Relaxed crystal structures

NOCl (Pnma), relaxed in r2SCAN+D4:
{"group": "Pnma", "cell": {"a": 12.22, "b": 4.897, "c": 4.052}, "sites": [["Cl", "4c", 0.9055, 0.25, 0.2144], ["N", "4c", 0.0902, 0.25, 1.09], ["O", "4c", 0.1416, 0.25, 1.3143]]}

S2O6I4Cl4 (P-1), relaxed in r2SCAN+D4:
{"group": "P-1", "cell": {"a": 9.385, "b": 10.241, "c": 4.522, "alpha": 99.71, "beta": 85.23, "gamma": 84.56}, "sites": [["I", "2i", 0.2967, 0.9713, 0.9286], ["I", "2i", 0.0179, 0.7048, -0.0169], ["Cl", "2i", 0.2636, 0.7331, 0.7463], ["Cl", "2i", 0.3448, 0.4596, 0.2232], ["S", "2i", 0.3371, 0.2892, 0.9257], ["O", "2i", 0.326, 0.19, 0.1264], ["O", "2i", 0.2021, 0.3129, 0.7831], ["O", "2i", 0.4623, 0.2711, 0.7165]]}

S2O7I3Cl3 (P1), relaxed in r2SCAN+D4:
{"group": "P1", "cell": {"a": 8.849, "b": 9.482, "c": 4.438, "alpha": 103.29, "beta": 86.02, "gamma": 89.68}, "sites": [["S", "1a", 0.1123, 0.1156, 0.0564], ["S", "1a", 0.8308, 0.9633, 1.0009], ["O", "1a", -0.0348, 0.0385, 0.2117], ["O", "1a", 0.2026, 0.1618, 0.3113], ["O", "1a", 0.7321, 0.9163, 0.2336], ["O", "1a", 0.0421, 0.2302, 0.937], ["O", "1a", 0.1773, 0.0001, 0.8006], ["O", "1a", 0.7607, 1.0817, 0.8864], ["O", "1a", 0.8972, 0.8513, 0.7533], ["I", "1a", 0.7841, 0.3246, 1.1349], ["I", "1a", 0.2038, 0.7497, 0.8427], ["I", "1a", 0.4826, 0.8272, 0.0439], ["Cl", "1a", 0.8305, 0.5705, 0.3642], ["Cl", "1a", 0.5225, 0.339, 1.2666], ["Cl", "1a", 0.2162, 0.5005, 0.8436]]}

P2I7O6Cl5 (P1), relaxed in r2SCAN+D4:
{"group": "P1", "cell": {"a": 14.149, "b": 9.583, "c": 4.853, "alpha": 74.73, "beta": 83.65, "gamma": 104.23}, "sites": [["P", "1a", 0.0829, 0.9405, 0.0019], ["P", "1a", 0.9306, 0.0727, 0.8231], ["O", "1a", 0.9935, 0.0165, 0.059], ["O", "1a", 0.1634, 0.0602, 0.7652], ["O", "1a", 0.0362, 0.8015, 0.9134], ["O", "1a", 0.9946, 0.2146, 0.5927], ["O", "1a", 0.8783, 0.945, 0.7211], ["O", "1a", 0.1139, 0.9056, 0.2953], ["I", "1a", 0.1516, 0.2429, 0.3768], ["I", "1a", 0.8748, 0.694, -0.0075], ["I", "1a", 0.23, 0.7844, 0.3738], ["I", "1a", 0.3826, 0.6399, 0.477], ["I", "1a", 0.5287, 0.8956, 1.0836], ["I", "1a", 0.6456, 0.1989, 0.6565], ["I", "1a", 0.4806, 0.2384, 0.4451], ["Cl", "1a", 0.3176, 0.2601, 1.1339], ["Cl", "1a", 0.1364, 0.4437, 0.9846], ["Cl", "1a", 0.9005, 0.4711, 0.2861], ["Cl", "1a", 0.6974, 0.585, 0.0353], ["Cl", "1a", 0.8326, 0.1368, 0.0542]]}

S2O7I3Cl3 (P1), relaxed in r2SCAN+D4:
{"group": "P1", "cell": {"a": 6.874, "b": 8.15, "c": 7.113, "alpha": 69.56, "beta": 67.77, "gamma": 89.15}, "sites": [["S", "1a", 0.2147, 0.0437, 0.9495], ["S", "1a", 0.8298, 0.9498, -0.095], ["O", "1a", 0.0782, 0.0084, 0.1771], ["O", "1a", 0.3573, 0.2042, -0.1697], ["O", "1a", 0.6743, 0.9986, 0.0785], ["O", "1a", 0.0515, 0.0764, 0.8189], ["O", "1a", 0.3094, 0.8852, 0.9231], ["O", "1a", 0.7901, -0.0121, 0.7131], ["O", "1a", 0.8752, 0.768, 0.9985], ["I", "1a", 0.7569, 0.1939, 1.239], ["I", "1a", 0.2042, 0.7065, -0.2327], ["I", "1a", 0.393, 0.3248, 0.2582], ["Cl", "1a", 0.0281, 0.5404, 0.6499], ["Cl", "1a", 0.5543, 0.6711, 0.5726], ["Cl", "1a", 0.8893, 0.3859, 0.3646]]}

S2O7I6Cl4 (P1), relaxed in r2SCAN+D4:
{"group": "P1", "cell": {"a": 9.81, "b": 12.958, "c": 4.443, "alpha": 104.39, "beta": 105.46, "gamma": 80.51}, "sites": [["S", "1a", 0.0958, 0.0793, 0.0513], ["S", "1a", 0.9672, 0.88, 0.8147], ["O", "1a", 0.0332, -0.0147, 0.1238], ["O", "1a", 0.1429, 0.1446, 0.3722], ["O", "1a", 0.9228, 0.8183, -0.0117], ["O", "1a", 0.2168, 0.0295, 0.9047], ["O", "1a", 0.9861, 0.1332, 0.8362], ["O", "1a", 0.097, 0.831, 0.699], ["O", "1a", 0.8631, 0.9313, 0.5913], ["I", "1a", 0.3276, 0.8617, 1.0091], ["I", "1a", 0.7316, 0.1658, 0.9412], ["I", "1a", 0.7338, 0.3854, -0.119], ["I", "1a", 0.7673, 0.603, -0.1499], ["I", "1a", 0.0538, 0.5626, 0.1058], ["I", "1a", 0.2339, 0.3068, 0.3828], ["Cl", "1a", 0.5505, 0.9219, 0.2954], ["Cl", "1a", 0.3985, 0.6803, 1.0625], ["Cl", "1a", 0.5077, 0.195, 1.068], ["Cl", "1a", 0.3267, 0.4694, 0.3787]]}

S2O7I6Cl4 (P1), relaxed in r2SCAN+D4:
{"group": "P1", "cell": {"a": 10.207, "b": 12.017, "c": 4.902, "alpha": 112.04, "beta": 96.87, "gamma": 71.63}, "sites": [["S", "1a", 0.093, 0.0793, 0.0513], ["S", "1a", 0.9924, 0.8855, 1.113], ["O", "1a", 0.0502, 1.0165, 0.2446], ["O", "1a", 0.159, 0.1663, 0.2868], ["O", "1a", 0.8661, 0.9196, 0.9629], ["O", "1a", 0.1997, -0.0204, 0.8414], ["O", "1a", 0.9772, 0.1395, 0.9124], ["O", "1a", 0.1054, 0.7902, 0.911], ["O", "1a", 0.9883, 0.8669, 0.3818], ["I", "1a", 0.3308, 0.8045, -0.044], ["I", "1a", 0.6705, 0.1041, 0.6175], ["I", "1a", 0.6978, 0.3142, 0.5618], ["I", "1a", 0.4078, 0.222, -0.0946], ["I", "1a", -0.1031, 0.5732, -0.1134], ["I", "1a", 0.1456, 0.3551, 0.2598], ["Cl", "1a", 0.5383, 0.8586, -0.0238], ["Cl", "1a", 0.4317, 0.6152, 0.0537], ["Cl", "1a", 0.7137, 0.5405, 0.5259], ["Cl", "1a", 0.1263, 0.5633, 0.252]]}

SbPO2Cl6 (C2/m), relaxed in r2SCAN+D4:
{"group": "C2/m", "cell": {"a": 13.612, "b": 11.129, "c": 8.033, "beta": 123.17}, "sites": [["Sb", "4i", 0.2079, 0, 0.319], ["P", "4g", 0, 0.1968, 0], ["O", "8j", 0.0721, 0.1245, 0.1893], ["Cl", "4i", 0.1773, 0, 0.5765], ["Cl", "4i", 0.1998, 0, 0.0171], ["Cl", "8j", 0.1014, 0.304, 0.9613], ["Cl", "8j", 0.1558, 0.3437, 0.551]]}

S2O7I3Cl3 (P1), relaxed in r2SCAN+D4:
{"group": "P1", "cell": {"a": 6.869, "b": 7.47, "c": 7.523, "alpha": 64.51, "beta": 80.21, "gamma": 81.09}, "sites": [["S", "1a", 0.2147, 0.0437, 0.9495], ["S", "1a", 0.8302, 0.9856, 0.8715], ["O", "1a", 0.1146, -0.0043, 0.1537], ["O", "1a", 0.3239, 0.2136, 0.8671], ["O", "1a", 0.7226, 1.0203, 0.0411], ["O", "1a", 0.0368, 0.1069, 0.812], ["O", "1a", 0.3221, 0.8604, 0.9419], ["O", "1a", 0.7435, 1.0839, 0.6906], ["O", "1a", 0.905, 0.7773, 0.9279], ["I", "1a", 0.8414, 0.2145, 0.1902], ["I", "1a", 0.2473, 0.7097, 0.7359], ["I", "1a", 0.6342, 0.6474, 0.6203], ["Cl", "1a", 0.1105, 0.5871, 0.5424], ["Cl", "1a", 0.5502, 0.415, 0.2303], ["Cl", "1a", 1.0538, 0.3426, 0.31]]}

S2O7I3Cl3 (P1), relaxed in PBE+D3:
{"group": "P1", "cell": {"a": 6.825, "b": 8.207, "c": 7.166, "alpha": 63.32, "beta": 84.12, "gamma": 86.76}, "sites": [["S", "1a", 0.2147, 0.0428, 0.9505], ["S", "1a", 0.8267, 0.9524, 0.8672], ["O", "1a", 0.1194, 1.0228, 0.1583], ["O", "1a", 0.3269, 0.2056, 0.8314], ["O", "1a", 0.7346, -0.0544, 0.0688], ["O", "1a", 0.0233, 0.0824, 0.8022], ["O", "1a", 0.3021, 0.8684, 0.9742], ["O", "1a", 0.7156, 0.0461, 0.6883], ["O", "1a", 0.9008, 0.7669, 0.9074], ["I", "1a", 0.8149, 0.1676, 0.1813], ["I", "1a", 0.2123, 0.722, 0.7263], ["I", "1a", 0.0161, 0.5666, 0.5362], ["Cl", "1a", 0.5372, 0.6881, 0.5907], ["Cl", "1a", 0.497, 0.287, 0.2196], ["Cl", "1a", -0.0046, 0.3614, 0.2733]]}

S2O7I3Cl3 (P1), relaxed in r2SCAN+D4:
{"group": "P1", "cell": {"a": 6.791, "b": 8.255, "c": 7.155, "alpha": 62.18, "beta": 85.47, "gamma": 87.95}, "sites": [["S", "1a", 0.2147, 0.0428, 0.9505], ["S", "1a", 0.8269, 0.9466, 0.8724], ["O", "1a", 0.1261, 0.0227, 0.1568], ["O", "1a", 0.3265, 0.2055, 0.8272], ["O", "1a", 0.7379, 0.9373, 0.0718], ["O", "1a", 0.0208, 0.0794, 0.8066], ["O", "1a", 0.2991, 0.8704, 0.9766], ["O", "1a", 0.7144, 0.0381, 0.6923], ["O", "1a", 0.903, 0.7644, 0.9144], ["I", "1a", 0.8201, 0.1573, 0.1869], ["I", "1a", 0.2077, 0.7281, 0.7298], ["I", "1a", 0.0081, 0.5727, 0.5438], ["Cl", "1a", 0.5256, 0.7039, 0.5858], ["Cl", "1a", 0.5041, 0.2681, 0.2282], ["Cl", "1a", 1.0001, 0.3468, 0.2807]]}
